Relaxed structures from a DFT study of Co on Ge's site in Ge (Fd-3m)

They can include metastable forms and reference structures, such as a clean host or a free molecule. Learned potentials proposed many of the starting structures, and made any amorphous part.

A periodic cell (CoGe215, net moment 1 μB), relaxed in HSE06:
216
Lattice="-16.9712 0.0001 0 -0.0001 16.9732 0 0 0 -16.9735" pbc="T T T"
Ge -16.266 0.705 -16.268
Ge -10.607 0.708 -16.265
Ge -4.948 0.706 -16.267
Ge -13.438 3.538 -16.267
Ge -7.779 3.536 -16.265
Ge -2.119 3.539 -16.268
Ge -16.264 6.377 -16.267
Ge -10.608 6.367 -16.267
Ge -4.95 6.365 -16.267
Ge -13.448 9.195 -16.266
Ge -7.776 9.196 -16.268
Ge -2.077 9.238 -16.31
Ge -16.307 11.98 -16.31
Ge -10.609 12.021 -16.268
Ge -4.938 12.022 -16.267
Ge -7.777 14.85 -16.267
Ge -2.121 14.84 -16.266
Ge -13.435 14.852 -16.267
Ge -12.022 2.122 -14.853
Ge -6.363 2.122 -14.853
Ge -0.707 2.122 -14.853
Ge -14.853 4.954 -14.854
Ge -9.193 4.952 -14.853
Ge -3.534 4.953 -14.854
Ge -12.025 7.782 -14.854
Ge -6.362 7.781 -14.854
Ge -0.724 7.792 -14.864
Ge -14.862 10.625 -14.864
Ge -9.193 10.608 -14.853
Ge -3.523 10.592 -14.864
Ge -12.024 13.436 -14.853
Ge -6.361 13.435 -14.854
Ge -0.691 13.426 -14.863
Ge -14.852 16.264 -14.854
Ge -9.193 16.265 -14.853
Ge -3.533 16.263 -14.854
Ge -13.436 0.708 -13.438
Ge -7.778 0.707 -13.438
Ge -2.121 0.706 -13.439
Ge -16.265 3.538 -13.439
Ge -10.608 3.537 -13.438
Ge -4.949 3.536 -13.438
Ge -13.438 6.368 -13.44
Ge -7.778 6.366 -13.438
Ge -2.121 6.365 -13.437
Ge -16.265 9.195 -13.449
Ge -10.608 9.195 -13.439
Ge -4.95 9.195 -13.437
Ge -13.435 12.022 -13.437
Ge -7.777 12.022 -13.439
Ge -2.121 12.022 -13.449
Ge -4.948 14.849 -13.44
Ge -16.265 14.852 -13.437
Ge -10.607 14.851 -13.438
Ge -14.851 2.122 -12.024
Ge -9.193 2.122 -12.024
Ge -3.535 2.122 -12.024
Ge -12.023 4.952 -12.024
Ge -6.363 4.952 -12.024
Ge -0.706 4.95 -12.023
Ge -14.852 7.782 -12.026
Ge -9.193 7.781 -12.024
Ge -3.534 7.782 -12.025
Ge -12.021 10.607 -12.023
Ge -6.364 10.61 -12.023
Ge -0.707 10.608 -12.031
Ge -14.852 13.436 -12.025
Ge -9.193 13.436 -12.024
Ge -3.533 13.435 -12.026
Ge -12.023 16.265 -12.024
Ge -6.363 16.265 -12.024
Ge -0.709 16.267 -12.022
Ge -16.263 0.708 -10.608
Ge -10.607 0.707 -10.609
Ge -4.949 0.707 -10.609
Ge -13.436 3.537 -10.609
Ge -7.778 3.537 -10.609
Ge -2.122 3.536 -10.608
Ge -16.265 6.367 -10.61
Ge -10.608 6.366 -10.609
Ge -4.949 6.366 -10.608
Ge -13.438 9.195 -10.61
Ge -7.779 9.193 -10.608
Ge -2.119 9.196 -10.611
Ge -16.266 12.021 -10.61
Ge -10.607 12.024 -10.608
Ge -4.948 12.022 -10.61
Ge -2.121 14.85 -10.61
Ge -13.436 14.851 -10.608
Ge -7.778 14.851 -10.609
Ge -12.022 2.122 -9.194
Ge -6.363 2.122 -9.194
Ge -0.707 2.122 -9.194
Ge -14.851 4.952 -9.194
Ge -9.193 4.952 -9.194
Ge -3.535 4.952 -9.194
Ge -12.023 7.781 -9.194
Ge -6.363 7.781 -9.194
Ge -0.707 7.781 -9.194
Ge -14.852 10.609 -9.194
Ge -9.193 10.608 -9.194
Ge -3.534 10.608 -9.194
Ge -12.023 13.436 -9.194
Ge -6.363 13.436 -9.194
Ge -0.707 13.436 -9.194
Ge -14.851 16.265 -9.194
Ge -9.193 16.265 -9.194
Ge -3.535 16.265 -9.194
Ge -13.436 0.707 -7.779
Ge -7.778 0.707 -7.779
Ge -2.122 0.708 -7.78
Ge -16.263 3.536 -7.78
Ge -10.607 3.537 -7.779
Ge -4.949 3.537 -7.779
Ge -13.436 6.366 -7.78
Ge -7.778 6.366 -7.779
Ge -2.121 6.367 -7.778
Ge -16.266 9.196 -7.777
Ge -10.607 9.193 -7.78
Ge -4.948 9.195 -7.778
Ge -13.438 12.022 -7.778
Ge -7.779 12.024 -7.78
Ge -2.119 12.021 -7.777
Ge -16.265 14.85 -7.778
Ge -10.608 14.851 -7.779
Ge -4.949 14.851 -7.78
Ge -14.851 2.122 -6.364
Ge -9.193 2.122 -6.364
Ge -3.535 2.122 -6.364
Ge -12.023 4.952 -6.364
Ge -6.363 4.952 -6.364
Ge -0.709 4.95 -6.365
Ge -14.852 7.781 -6.363
Ge -9.193 7.781 -6.364
Ge -3.533 7.782 -6.361
Ge -12.021 10.61 -6.365
Ge -6.365 10.607 -6.365
Ge -0.707 10.608 -6.357
Ge -14.853 13.435 -6.361
Ge -9.193 13.436 -6.364
Ge -3.534 13.435 -6.363
Ge -12.023 16.265 -6.364
Ge -6.363 16.265 -6.364
Ge -0.706 16.266 -6.365
Ge -16.265 6.365 -4.951
Ge -13.435 9.194 -4.951
Ge -4.951 12.022 -4.951
Ge -2.121 14.852 -4.951
Ge -16.265 0.706 -4.948
Ge -10.608 0.707 -4.95
Ge -4.949 0.708 -4.95
Ge -13.436 3.536 -4.95
Ge -7.778 3.537 -4.95
Ge -2.121 3.538 -4.948
Ge -10.607 6.366 -4.95
Ge -4.948 6.368 -4.948
Ge -7.777 9.195 -4.948
Ge -2.121 9.195 -4.939
Ge -16.265 12.022 -4.939
Ge -10.608 12.022 -4.948
Ge -13.438 14.849 -4.948
Ge -7.779 14.851 -4.95
Ge -12.022 2.122 -3.535
Ge -6.363 2.122 -3.535
Ge -0.707 2.122 -3.534
Ge -14.851 4.953 -3.534
Ge -9.192 4.952 -3.535
Ge -3.533 4.954 -3.533
Ge -12.024 7.781 -3.534
Ge -6.361 7.782 -3.533
Ge -0.691 7.791 -3.524
Ge -14.862 10.592 -3.524
Ge -9.193 10.608 -3.534
Ge -3.524 10.625 -3.524
Ge -12.025 13.435 -3.533
Ge -6.362 13.436 -3.534
Ge -0.723 13.425 -3.524
Ge -14.853 16.263 -3.533
Ge -9.193 16.265 -3.535
Ge -3.534 16.264 -3.534
Ge -13.438 0.706 -2.121
Ge -7.779 0.708 -2.122
Ge -2.119 0.705 -2.119
Ge -16.266 3.539 -2.119
Ge -10.607 3.536 -2.122
Ge -4.948 3.538 -2.121
Ge -13.435 6.364 -2.121
Ge -7.777 6.367 -2.121
Ge -2.121 6.377 -2.121
Ge -16.307 9.237 -2.079
Ge -10.609 9.196 -2.119
Ge -4.938 9.195 -2.121
Ge -13.448 12.022 -2.121
Ge -7.776 12.021 -2.119
Ge -2.079 11.98 -2.078
Ge -16.265 14.84 -2.121
Ge -10.608 14.85 -2.121
Ge -4.951 14.853 -2.121
Ge -14.851 2.122 -0.707
Ge -9.193 2.122 -0.707
Ge -3.534 2.122 -0.707
Ge -12.021 4.95 -0.705
Ge -6.365 4.95 -0.709
Ge -0.707 4.959 -0.707
Ge -14.861 7.791 -0.724
Ge -9.193 7.781 -0.707
Ge -3.523 7.792 -0.691
Ge -12.03 10.608 -0.707
Ge -6.356 10.609 -0.707
Co -0.707 10.609 -0.708
Ge -14.862 13.426 -0.691
Ge -9.193 13.436 -0.707
Ge -3.524 13.426 -0.723
Ge -12.021 16.267 -0.709
Ge -6.365 16.267 -0.705
Ge -0.707 16.258 -0.707

A periodic cell (CoGe215, charge -1, net moment 2 μB), relaxed in HSE06:
216
Lattice="-16.9712 0.0001 0 -0.0001 16.9732 0 0 0 -16.9735" pbc="T T T"
Ge -16.27 0.706 -16.27
Ge -4.947 0.709 -16.267
Ge -13.431 3.547 -16.277
Ge -7.78 3.535 -16.265
Ge -2.123 3.538 -16.268
Ge -16.263 6.368 -16.265
Ge -10.608 6.364 -16.265
Ge -4.953 6.367 -16.266
Ge -13.435 9.199 -16.261
Ge -7.783 9.198 -16.264
Ge -2.121 9.197 -16.264
Ge -16.26 12.028 -16.261
Ge -4.951 12.026 -16.263
Ge -7.774 14.859 -16.268
Ge -2.117 14.853 -16.263
Ge -10.611 0.715 -16.248
Ge -10.615 12.04 -16.249
Ge -13.438 14.865 -16.242
Ge -6.362 2.122 -14.852
Ge -0.708 2.125 -14.855
Ge -14.852 4.949 -14.854
Ge -3.535 4.954 -14.853
Ge -6.368 7.782 -14.85
Ge -0.705 7.784 -14.851
Ge -3.535 16.267 -14.85
Ge -12.061 2.119 -14.85
Ge -9.199 4.945 -14.848
Ge -12.022 7.78 -14.849
Ge -14.842 10.62 -14.843
Ge -9.197 10.616 -14.846
Ge -3.535 10.612 -14.849
Ge -6.369 13.441 -14.848
Ge -0.697 13.446 -14.843
Ge -12.005 13.478 -14.812
Ge -14.844 16.306 -14.838
Ge -9.198 16.255 -14.844
Ge -13.376 0.664 -13.395
Ge -7.782 0.713 -13.443
Ge -2.116 0.706 -13.436
Ge -16.27 3.54 -13.435
Ge -10.612 3.518 -13.445
Ge -4.947 3.538 -13.439
Ge -13.435 6.36 -13.436
Ge -7.782 6.364 -13.438
Ge -2.123 6.371 -13.438
Ge -16.26 9.199 -13.435
Ge -10.612 9.199 -13.433
Ge -4.949 9.194 -13.437
Ge -13.438 12.048 -13.424
Ge -7.775 12.021 -13.43
Ge -2.117 12.026 -13.436
Ge -16.24 14.856 -13.433
Ge -10.614 14.918 -13.372
Ge -4.951 14.855 -13.434
Ge -14.843 2.108 -12.063
Ge -9.198 2.113 -12.012
Ge -3.535 2.12 -12.024
Ge -12.022 4.937 -12.026
Ge -6.361 4.953 -12.026
Ge -0.711 4.955 -12.026
Ge -14.847 7.78 -12.023
Ge -9.196 7.78 -12.023
Ge -3.538 7.78 -12.023
Ge -12.022 10.622 -12.019
Ge -6.361 10.606 -12.02
Ge -0.711 10.604 -12.02
Ge -9.198 13.446 -12.034
Ge -3.535 13.439 -12.022
Ge -14.843 13.452 -11.983
Co -12.034 16.267 -12.024
Ge -6.374 16.266 -12.023
Ge -0.696 16.266 -12.023
Ge -10.615 0.641 -10.673
Ge -13.376 14.896 -10.651
Ge -16.24 0.703 -10.613
Ge -4.951 0.705 -10.611
Ge -13.438 3.512 -10.621
Ge -7.775 3.538 -10.616
Ge -2.117 3.533 -10.61
Ge -16.26 6.361 -10.61
Ge -10.612 6.36 -10.613
Ge -4.949 6.365 -10.609
Ge -13.435 9.199 -10.609
Ge -7.782 9.195 -10.607
Ge -2.123 9.189 -10.607
Ge -16.27 12.019 -10.61
Ge -10.612 12.041 -10.6
Ge -4.947 12.022 -10.607
Ge -7.782 14.846 -10.603
Ge -2.116 14.853 -10.61
Ge -12.005 2.082 -9.234
Ge -6.369 2.118 -9.197
Ge -0.697 2.113 -9.203
Ge -14.842 4.939 -9.203
Ge -9.197 4.943 -9.2
Ge -3.535 4.947 -9.196
Ge -12.022 7.779 -9.196
Ge -6.368 7.777 -9.195
Ge -0.705 7.775 -9.195
Ge -14.852 10.61 -9.191
Ge -9.199 10.614 -9.198
Ge -3.535 10.605 -9.192
Ge -12.061 13.44 -9.196
Ge -6.362 13.437 -9.194
Ge -0.708 13.434 -9.191
Ge -14.844 16.226 -9.207
Ge -9.198 16.277 -9.202
Ge -3.535 16.265 -9.195
Ge -13.438 0.695 -7.804
Ge -7.775 0.7 -7.777
Ge -2.117 0.706 -7.783
Ge -16.26 3.531 -7.785
Ge -10.615 3.519 -7.797
Ge -4.951 3.533 -7.783
Ge -13.435 6.36 -7.784
Ge -7.783 6.361 -7.782
Ge -2.121 6.362 -7.781
Ge -16.263 9.192 -7.78
Ge -10.608 9.195 -7.78
Ge -4.953 9.192 -7.779
Ge -13.431 12.012 -7.769
Ge -7.78 12.024 -7.78
Ge -2.123 12.021 -7.778
Ge -10.612 14.844 -7.797
Ge -16.27 14.854 -7.775
Ge -4.947 14.85 -7.778
Ge -14.842 2.113 -6.376
Ge -9.197 2.116 -6.373
Ge -3.535 2.119 -6.369
Ge -12.022 4.942 -6.373
Ge -6.367 4.948 -6.368
Ge -0.705 4.947 -6.369
Ge -14.849 7.776 -6.366
Ge -9.195 7.778 -6.367
Ge -3.536 7.778 -6.366
Ge -12.024 10.601 -6.357
Ge -6.367 10.609 -6.365
Ge -0.706 10.608 -6.364
Ge -14.852 13.435 -6.367
Ge -9.199 13.441 -6.37
Ge -3.535 13.436 -6.362
Ge -12.022 16.263 -6.378
Ge -6.361 16.263 -6.362
Ge -0.712 16.263 -6.361
Ge -16.26 0.706 -4.955
Ge -10.612 0.703 -4.955
Ge -4.949 0.707 -4.951
Ge -13.435 3.532 -4.955
Ge -7.782 3.534 -4.955
Ge -2.121 3.535 -4.954
Ge -16.264 6.363 -4.953
Ge -10.608 6.362 -4.954
Ge -4.951 6.364 -4.952
Ge -7.781 9.194 -4.95
Ge -2.122 9.194 -4.95
Ge -10.608 12.024 -4.951
Ge -13.435 14.853 -4.955
Ge -7.782 14.85 -4.951
Ge -13.436 9.19 -4.946
Ge -16.263 12.024 -4.948
Ge -4.953 12.023 -4.949
Ge -2.123 14.851 -4.945
Ge -12.022 2.12 -3.536
Ge -6.368 2.121 -3.539
Ge -0.705 2.121 -3.54
Ge -14.849 4.95 -3.539
Ge -9.195 4.949 -3.538
Ge -3.536 4.949 -3.538
Ge -12.022 7.78 -3.536
Ge -6.366 7.78 -3.536
Ge -0.707 7.78 -3.536
Ge -14.849 10.61 -3.533
Ge -9.195 10.611 -3.534
Ge -3.536 10.61 -3.534
Ge -12.022 13.44 -3.536
Ge -6.368 13.439 -3.533
Ge -0.705 13.438 -3.532
Ge -14.847 16.266 -3.536
Ge -9.196 16.266 -3.536
Ge -3.538 16.266 -3.536
Ge -13.435 0.707 -2.117
Ge -7.782 0.709 -2.121
Ge -2.123 0.708 -2.127
Ge -16.263 3.536 -2.124
Ge -10.608 3.536 -2.121
Ge -4.953 3.536 -2.124
Ge -13.436 6.37 -2.126
Ge -7.781 6.366 -2.122
Ge -2.122 6.365 -2.122
Ge -16.264 9.196 -2.119
Ge -10.608 9.197 -2.118
Ge -4.951 9.195 -2.12
Ge -13.435 12.028 -2.117
Ge -7.783 12.025 -2.117
Ge -2.121 12.025 -2.118
Ge -16.261 14.854 -2.117
Ge -10.612 14.856 -2.117
Ge -4.949 14.852 -2.122
Ge -14.852 2.124 -0.705
Ge -9.199 2.118 -0.702
Ge -3.535 2.123 -0.711
Ge -12.024 4.959 -0.715
Ge -6.368 4.951 -0.707
Ge -0.706 4.952 -0.708
Ge -14.849 7.783 -0.706
Ge -9.195 7.781 -0.705
Ge -3.536 7.781 -0.706
Ge -12.022 10.617 -0.699
Ge -6.367 10.612 -0.704
Ge -0.705 10.612 -0.703
Ge -14.842 13.446 -0.696
Ge -9.197 13.443 -0.699
Ge -3.535 13.44 -0.703
Ge -12.022 16.27 -0.694
Ge -6.361 16.269 -0.71
Ge -0.712 16.269 -0.712
